Relaxed structures: amorphous In31Sn31Ge25Si13 oxide

A learned potential made each cell by melting and quenching, and DFT then relaxed it at 0 K.

A cell of the glass, with its volume free (Ge9In10O65Si5Sn11), relaxed in r2SCAN+rVV10:
100
Lattice="10.9103 0 0 0 10.9103 0 0 0 10.9103" pbc="T T T"
O 7.135 6.026 0.339
O 9.841 6.498 0.315
In 5.205 10.558 0.374
Si 8.758 10.69 0.545
O 4.56 6.702 0.833
In 8.171 7.833 0.759
O 7.332 9.918 0.844
O 2.639 9.493 0.881
O 9.844 9.53 1.013
In 7.121 2.613 1.13
O 8.849 1.255 1.194
O 1.16 0.72 1.346
O 5.593 4.141 1.29
Si 5.805 5.759 1.284
Ge 2.065 2.436 1.361
O 8.675 3.949 1.417
Sn 2.886 7.512 1.475
O 0.61 3.352 1.734
O 2.917 3.993 2.017
O 3.321 1.425 2.255
O 4.962 10.241 2.35
In 9.799 2.588 2.572
In 4.566 3.019 2.8
O 6.234 6.275 2.768
O 1.556 6.651 2.792
Sn 2.545 10.479 2.825
O 6.302 1.774 2.927
O 8.661 7.646 2.892
Sn 9.944 9.168 3.038
Sn 1.402 4.698 3.248
O 3.296 8.556 3.242
O 8.486 10.601 3.331
O 0.912 9.431 3.357
O 10.335 4.506 3.594
Sn 6.457 10.743 3.574
O 3.801 5.867 4.014
O 10.553 1.477 4.157
O 5.621 3.976 4.266
Ge 5.514 5.754 4.302
O 1.956 3.148 4.465
O 8.299 3.174 4.556
O 2.197 0.55 4.722
Sn 2.524 7.366 4.705
O 6.534 8.93 4.736
O 4.641 10.535 4.991
Ge 9.541 4.244 5.134
Sn 8.185 7.547 5.105
O 9.646 8.913 5.051
O 1.587 5.627 5.221
In 9.19 0.161 5.32
O 7.129 0.745 5.327
Ge 0.875 1.934 5.438
O 6.77 6.211 5.378
Sn 6.539 2.623 5.463
O 4.119 7.937 5.748
Si 5.175 9.122 5.672
O 4.53 2.186 5.753
O 9.465 5.897 5.776
Ge 3.465 0.766 5.98
In 3.02 4.009 6.144
O 10.708 3.466 6.224
O 1.315 7.92 6.415
O 10.893 0.717 6.509
O 4.645 5.102 6.599
O 2.194 2.075 6.809
In 0.317 5.795 6.938
O 6.957 3.771 7.009
O 8.024 7.795 7.106
O 5.583 9.402 7.222
O 3.171 10.473 7.233
O 8.799 10.406 7.274
Si 5.772 4.715 7.683
O 1.878 4.705 7.821
Ge 1.603 8.35 8.088
O 6.42 0.994 8.172
Sn 10.284 0.14 8.332
O 6.369 6.053 8.373
Si 7.791 6.865 8.404
Ge 4.233 9.698 8.488
In 7.269 9.875 8.52
O 8.899 5.693 8.704
O 0.445 7.07 8.678
O 3.197 8.26 8.743
O 5.135 3.652 8.798
In 1.438 3.154 9.016
O 0.832 9.736 8.978
Ge 6.239 2.328 9.229
O 0.449 1.353 9.443
O 7.918 8.041 9.554
O 3.638 0.038 9.727
O 5.557 9.366 9.665
O 8.89 10.823 9.83
O 7.701 3.153 9.914
O 0.002 4.496 9.983
Ge 0.389 6.221 10.281
Sn 1.817 0.101 10.456
Sn 8.784 4.781 10.51
O 2.526 2.305 10.573
O 5.776 1.604 10.822
O 1.914 6.633 10.902

A cell of the glass, with its volume free (Ge9In12O66Si4Sn11), relaxed in r2SCAN+rVV10:
102
Lattice="10.9027 0 0 0 10.9027 0 0 0 10.9027" pbc="T T T"
O 9.468 0.647 0.188
O 1.516 0.858 0.308
O 0.534 8.44 0.375
O 3.136 9.548 0.493
Si 8.266 1.68 0.562
O 4.422 5.639 0.819
O 7.075 5.851 0.783
O 5.606 8.307 0.833
O 6.109 3.643 1.045
O 0.561 5.502 0.978
Ge 3.934 7.961 1.01
O 3.325 3 1.135
O 8.839 3.107 1.17
Sn 5.104 1.904 1.282
In 7.492 7.836 1.341
O 7.026 1.117 1.463
Sn 2.525 4.87 1.464
Ge 0.206 7.169 1.517
Ge 2.249 10.698 1.451
Si 5.812 5.175 1.551
O 2.547 7.039 1.848
O 9.372 7.211 1.809
O 3.76 0.439 2.225
O 1.314 9.954 2.687
O 0.831 3.725 2.804
O 4.099 8.567 3.017
In 9.74 3.277 3.073
O 5.767 5.499 3.088
O 0.457 7.264 3.289
O 9.584 1.094 3.367
O 4.97 2.148 3.386
O 3.249 4.529 3.418
O 7.263 7.831 3.404
O 8.76 4.981 3.704
Sn 2.239 8.105 3.746
O 6.396 10.581 3.713
Si 3.819 1.047 3.802
O 2.351 1.743 3.966
Ge 2.006 3.467 4.047
In 9.232 7.081 3.967
Sn 7.764 0.941 4.209
Sn 5.746 8.8 4.205
In 5.394 4.007 4.367
In 0.144 10.697 4.368
O 7.307 2.832 4.479
O 9.547 9.175 4.686
O 4.037 0.06 5.022
O 2.384 6.674 5.146
O 1.605 9.361 5.137
O 9.934 3.048 5.398
Sn 8.409 4.369 5.64
O 1.607 3.777 5.72
O 4.523 8.195 5.708
O 9.406 6.167 5.915
O 6.459 4.95 5.99
O 6.968 8.522 6.036
O 8.355 0.421 6.064
O 0.828 0.764 6.126
O 4.29 3.43 6.065
Sn 8.738 9.373 6.498
Ge 3.187 7.119 6.638
In 2.668 10.482 6.573
Sn 0.213 2.513 6.947
Ge 2.888 3.928 7.08
In 0.136 6.382 7.144
Ge 5.644 8.312 7.265
O 7.92 3.341 7.386
O 2.388 5.643 7.449
O 9.996 8.298 7.539
O 2.389 8.464 7.506
O 5.042 9.953 7.537
Sn 5.914 3.7 7.567
O 4.689 6.783 7.627
O 5.853 1.609 7.908
O 2.05 2.588 7.922
O 10.847 4.356 7.855
In 8.013 1.358 8.033
O 10.088 1.483 8.396
O 8.152 10.154 8.364
O 4.097 3.911 8.495
O 3.101 0.118 8.649
O 6.65 8.039 8.722
Ge 4.914 0.35 8.861
O 6.305 4.841 9.222
O 0.504 6.78 9.157
O 0.41 10.249 9.349
In 4.278 5.743 9.518
In 2.205 9.058 9.524
Si 7.195 9.367 9.462
In 10.12 8.454 9.63
Sn 0.291 4.828 9.844
O 6.12 10.459 9.948
Ge 10.868 0.99 10.026
O 7.701 2.294 10.024
In 2.658 2.507 10.034
O 9.292 5.334 10.02
O 0.478 2.763 10.243
O 3.488 7.51 10.175
O 4.506 1.476 10.304
O 2.337 4.697 10.261
Sn 7.748 4.313 10.514
O 8.268 8.856 10.578

A cell of the glass, with its volume free (Ge9In10O65Si5Sn11), relaxed in r2SCAN+rVV10:
100
Lattice="10.8877 0 0 0 10.8877 0 0 0 10.8877" pbc="T T T"
Sn 6.592 8.19 0.238
O 8.047 9.587 0.184
In 8.843 2.728 0.284
O 4.676 7.655 0.543
Si 7.433 0.131 0.595
In 0.742 4.869 0.569
O 1.12 9.047 0.618
O 5.871 10.583 0.901
Si 4.262 10.703 0.859
O 3.89 1.385 1.122
Sn 3.928 4.476 1.167
O 5.813 5.071 1.163
O 2.245 3.364 1.423
O 1.387 0.697 1.501
O 10.322 3.419 1.473
Si 2.502 1.823 1.832
O 8.204 0.672 1.976
O 3.671 9.794 2.067
O 7.83 3.292 2.28
O 10.82 5.843 2.287
O 3.06 6.02 2.3
O 6.471 8.138 2.326
Sn 4.408 7.679 2.512
O 4.704 3.453 3.008
Si 7.957 1.841 3.08
O 9.092 8.548 3.104
Sn 9.766 4.307 3.171
In 6.391 4.767 3.193
O 0.827 8.422 3.185
In 2.043 10.134 3.373
O 2.723 1.613 3.451
In 1.467 6.48 3.559
O 5.216 6.376 3.84
O 6.638 1.584 3.916
O 9.301 2.163 4.007
O 8.284 5.384 3.989
Sn 7.381 8.634 4.038
Si 10.385 8.946 3.965
O 3.29 8.232 4.092
O 10.767 10.552 4.079
O 0.614 4.277 4.158
Ge 4.063 2.471 4.32
O 5.678 9.703 4.45
O 8.214 10.285 5.111
O 3.1 3.734 5.206
O 2.638 10.441 5.329
O 10.367 8.185 5.411
Sn 9.81 0.829 5.533
Ge 1.334 3.463 5.508
O 6.126 4.643 5.488
O 2.109 6.323 5.538
Sn 6.467 0.434 5.575
O 4.681 1.452 5.573
In 4.268 5.725 5.641
O 7.44 7.35 5.586
O 0.879 1.802 5.705
Sn 4.118 9.173 5.763
Ge 7.653 5.536 5.856
O 8.843 4.286 6.293
O 7.938 1.487 6.499
O 4.714 7.495 6.631
O 0.76 4.253 6.944
O 10.776 10.669 6.928
In 2.245 0.713 7.041
O 5.76 9.994 6.982
Ge 1.397 5.87 7.092
Sn 10.277 8.807 7.291
In 6.581 7.886 7.617
O 3.277 2.457 7.746
Sn 8.109 3.097 7.707
O 7.464 5.913 7.688
O 0.12 6.877 7.744
O 3.337 9.884 7.696
O 9.914 2.199 7.819
O 2.962 5.551 7.832
O 6.162 3.411 8.168
O 8.638 8.266 8.194
Ge 4.685 2.525 8.743
Ge 4.701 10.202 8.793
O 5.371 0.926 8.924
O 1.496 1.084 9.055
Ge 0.166 2.299 9.115
O 5.164 6.324 9.099
In 9.12 6.317 9.056
O 0.242 9.272 9.141
O 2.466 7.748 9.319
O 5.876 8.967 9.308
Ge 3.476 6.328 9.364
O 8.403 4.097 9.564
O 0.388 3.894 9.67
In 6.38 4.882 9.929
Ge 0.936 7.955 10.136
O 4.655 3.516 10.244
O 3.622 10.311 10.308
O 10.298 1.279 10.435
O 10.778 6.581 10.404
O 7.476 1.41 10.507
O 7.603 6.604 10.485
Sn 0.859 10.766 10.572
O 2.732 5.397 10.671

A cell of the glass, with its volume free (Ge9In12O66Si4Sn11), relaxed in r2SCAN+rVV10:
102
Lattice="10.9509 0 0 0 10.9509 0 0 0 10.9509" pbc="T T T"
O 7.44 8.762 0.073
Ge 5.103 5.977 0.339
O 5.001 7.798 0.477
Sn 0.18 7.909 0.642
O 3.495 2.131 0.737
O 7.952 2.854 0.814
In 3.016 4.086 0.938
O 1.735 9.307 0.956
Sn 8.72 10.101 0.965
O 0.925 0.91 1.087
O 0.867 4.194 1.19
O 5.496 4.357 1.224
In 10.323 2.458 1.269
O 3.615 6.001 1.511
Ge 6.597 3.167 1.844
O 9.803 8.664 1.979
O 9.271 0.763 2.085
O 0.799 6.649 2.182
O 3.877 10.807 2.339
Ge 3.927 1.683 2.358
O 5.771 1.669 2.475
O 9.757 4.791 2.525
Si 0.406 5.115 2.513
O 7.516 9.775 2.637
Sn 1.721 10.575 2.581
O 3.803 3.412 3.017
In 3.399 7.092 3.222
In 5.624 10.162 3.278
O 2.369 1.41 3.414
O 7.359 3.507 3.441
O 10.565 2.303 3.526
Si 9.838 0.816 3.644
O 2.184 8.905 3.622
O 7.604 6.503 3.667
O 5.052 8.262 3.732
In 8.733 8.325 3.683
O 1.116 4.471 3.813
O 0.111 10.718 3.832
Sn 8.652 4.911 4.185
O 4.739 5.684 4.268
Ge 4.265 4.077 4.582
Sn 1.309 2.569 4.685
O 8.713 0.815 4.766
O 2.041 6.633 4.904
O 10.523 8.257 4.915
Ge 1.318 8.226 5.012
In 7.152 2.072 5.07
In 6.143 7.125 5.098
O 5.909 0.244 5.17
O 5.275 2.898 5.454
O 9.789 5.804 5.528
O 2.836 3.7 5.565
O 7.869 8.399 5.605
O 8.033 3.901 5.925
O 2.043 1.13 6.108
In 0.839 5.306 6.137
O 0.309 3.247 6.266
O 2.091 8.839 6.466
O 5.185 8.88 6.536
In 3.777 2.068 6.761
Sn 9.485 7.966 6.757
Ge 5.959 10.433 6.772
O 5.528 6.244 6.894
O 10.166 10.005 6.912
In 1.211 10.565 7.205
O 0.243 7.049 7.331
Ge 8.494 4.674 7.49
O 4.79 0.487 7.738
O 8.236 6.425 7.732
O 7.33 10.642 7.716
O 2.433 5.614 7.768
Ge 5.065 7.613 7.803
O 8.925 1.754 8.097
O 10.175 4.634 8.111
In 10.906 2.646 8.278
O 3.926 3.33 8.281
Sn 1.847 7.534 8.405
Sn 9.169 10.682 8.534
O 7.464 4.013 8.721
O 9.001 8.607 8.669
Si 2.998 4.485 8.839
O 3.732 7.832 8.844
O 0.27 0.695 8.876
O 6.24 8.215 9.017
O 1.459 9.385 8.951
O 2.938 0.693 9.529
O 1.604 3.825 9.455
Ge 4.677 0.775 9.611
Sn 8.03 7.148 9.689
Sn 7.862 2.381 9.772
O 5.884 1.946 9.982
In 10.89 5.045 10.13
O 3.829 5.146 10.127
O 1.201 6.8 10.206
O 8.396 0.415 10.335
O 9.981 3.078 10.288
Sn 1.325 10.738 10.41
O 6.689 5.937 10.504
Si 5.855 8.824 10.531
O 5.217 10.277 10.488
O 10.372 9.684 10.69
O 9.609 6.585 10.813

A cell of the glass, with its volume free (Ge8In10O63Si5Sn11), relaxed in r2SCAN+rVV10:
97
Lattice="10.7683 0 0 0 10.7683 0 0 0 10.7683" pbc="T T T"
O 3.978 0.426 0.094
O 1.822 9.085 0.088
Ge 5.391 6.829 0.186
O 4.062 7.968 0.224
O 9.931 10.447 0.393
Sn 0.29 3.266 0.655
In 3.248 4.474 0.834
O 10.094 5.016 0.855
O 1.257 1.349 1.05
O 8.134 8.881 1.101
O 2.063 6.211 1.2
O 4.976 5.586 1.414
Ge 0.308 6.322 1.542
O 6.717 1.452 1.57
O 9.628 2.16 1.582
Ge 10.532 0.593 1.682
Sn 3.192 1.084 1.696
In 7.784 3.275 1.82
O 4.109 2.89 1.93
In 2.645 8.165 1.901
O 1.604 3.772 2.07
O 6.127 7.754 2.242
O 0.44 7.946 2.254
Si 7.458 8.667 2.541
O 7.594 5.143 2.629
O 2.907 10.09 2.69
Si 6.732 0.908 3.145
Sn 5.706 6.059 3.246
O 7.046 10.081 3.212
O 0.036 10.535 3.211
O 0.114 5.601 3.355
O 3.673 7.071 3.544
O 8.539 7.904 3.476
O 2.53 1.676 3.631
Ge 1.143 4.163 3.724
O 5.293 1.208 3.833
O 7.996 1.766 3.787
O 10.721 2.942 4.034
Sn 4.1 2.854 4.144
O 5.479 4.255 4.053
In 10.424 8.516 4.1
In 8.825 5.733 4.244
Sn 1.853 10.753 4.356
O 2.637 4.225 4.584
O 1.802 8.73 4.691
O 6.797 6.386 4.9
Si 3.123 7.684 4.99
Sn 9.435 2.216 5.286
O 8.433 4.006 5.427
O 10.098 6.928 5.486
O 0.251 0.59 5.569
O 4.458 8.465 5.554
In 6.432 4.284 5.989
O 2.502 6.661 6.025
O 4.761 2.846 6.141
O 2.801 0.224 6.18
O 9.259 9.181 6.343
In 6.331 7.507 6.613
O 8.289 1.38 6.701
Si 9.475 7.623 6.829
O 6.571 9.529 7.007
In 4.497 9.952 7.019
O 5.383 5.719 7.086
O 10.454 2.784 7.17
O 8.167 6.872 7.333
Sn 1.091 0.324 7.361
O 2.616 4.064 7.701
In 3.469 6.007 7.666
Sn 8.241 10.351 7.729
Sn 3.846 2.429 7.869
O 7.199 3.873 8.009
O 10.653 7.739 7.989
O 4.795 0.758 8.232
O 0.076 5.017 8.33
O 4.16 8.291 8.315
O 10.205 0.035 8.423
O 1.928 1.807 8.386
Sn 8.749 2.589 8.417
Ge 0.997 3.454 8.464
O 1.726 9.544 8.491
Ge 0.469 6.483 9.091
O 7.712 1.048 9.165
O 2.219 6.807 9.185
O 8.667 8.973 9.282
O 4.932 2.978 9.531
Ge 6.201 4.224 9.47
O 10.348 2.764 9.616
Ge 2.935 8.53 9.56
O 4.985 5.55 9.693
Sn 10.743 9.305 9.809
O 6.26 9.657 10.105
In 5.858 0.896 10.241
O 1.804 3.835 10.179
O 6.971 7.153 10.313
Si 7.493 8.723 10.396
O 10.593 7.274 10.531
O 7.449 3.737 10.566

A cell of the glass, with its volume free (Ge9In12O66Si4Sn11), relaxed in r2SCAN+rVV10:
102
Lattice="10.89 0 0 0 10.89 0 0 0 10.89" pbc="T T T"
O 0.015 6.007 0.174
O 0.922 9.471 0.191
In 6.677 6.201 0.464
O 2.587 2.977 0.624
O 10.147 3.145 0.588
Sn 1.043 4.26 0.63
In 4.129 4.383 0.69
O 3.521 8.223 0.806
In 8.928 9.097 0.831
O 8.61 6.868 1.014
In 1.461 7.489 1.02
O 2.44 5.608 1.25
O 2.459 0.476 1.438
O 5.972 1.4 1.461
Ge 8.631 3.59 1.473
O 9.852 0.296 1.556
O 6.949 4.146 1.647
O 10.532 8.445 2.022
O 5.274 6.339 2.059
Sn 0.866 10.306 2.062
Ge 4.375 7.888 2.251
O 5.505 9.179 2.543
O 1.053 3.72 2.648
O 9.349 4.801 2.627
In 2.559 2.145 2.663
O 4.476 3.615 2.702
O 8.445 2.249 2.78
Sn 9.56 6.891 2.939
O 8.132 8.432 2.867
O 2.075 8.981 2.862
Sn 6.25 2.665 3.037
O 0.646 6.351 3.106
O 0.629 0.952 3.379
Ge 9.743 1.095 3.513
Si 1.23 4.976 3.701
O 3.606 7.425 3.76
Ge 6.654 8.664 3.773
In 4.735 5.487 3.953
O 2.727 4.938 4.344
O 9.245 10.497 4.312
O 3.394 10.829 4.308
O 5.529 1.603 4.528
O 6.985 4.05 4.513
Ge 2.845 9.068 4.482
O 6.258 7.154 4.567
In 9.236 4.192 4.685
O 3.002 2.332 4.934
O 9.234 6.369 4.852
O 6.69 9.972 4.906
O 9.808 2.173 4.979
O 0.45 4.395 5.032
Si 4.127 1.109 5.154
O 1.335 9.111 5.394
O 4.08 8.838 5.751
Ge 8.194 10.247 5.764
O 5.038 5.138 5.977
Sn 2.229 3.861 6.096
Ge 6.712 4.503 6.294
In 5.553 7.306 6.553
O 8.531 3.984 6.658
O 4.372 0.799 6.783
O 8.131 0.771 6.766
O 1.983 5.658 6.834
In 9.242 6.967 6.848
O 8.473 8.872 6.843
Sn 10.005 1.535 6.882
Si 0.86 9.393 6.92
O 10.632 10.563 6.948
O 7.225 6.092 7.133
O 0.935 2.492 7.196
O 0.285 7.934 7.457
O 6.018 9.264 7.502
Sn 4.048 9.684 7.569
O 6.296 3.344 7.663
O 3.265 3.364 7.784
O 4.035 7.526 7.935
O 2.072 9.936 7.861
Sn 4.824 2.178 8.405
Sn 1.194 6.273 8.444
O 10.061 5.807 8.503
O 9.454 2.174 8.706
In 8.126 3.718 8.7
Ge 1.769 2.537 8.84
In 7.432 9.334 8.929
O 3.138 1.427 9.232
O 6.104 0.909 9.474
O 1.266 4.157 9.46
O 4.085 9.704 9.587
O 9.082 8.038 9.679
O 0.748 1.294 9.845
O 2.179 7.188 9.828
Sn 4.28 7.648 9.887
O 8.171 5.071 10.22
Ge 9.41 6.386 10.181
O 5.336 3.077 10.309
O 4.929 5.757 10.268
O 6.308 8.061 10.322
O 8.536 10.532 10.257
In 2.399 10.683 10.296
Sn 9.726 1.265 10.52
Si 6.297 1.831 10.83
O 7.905 2.366 10.847
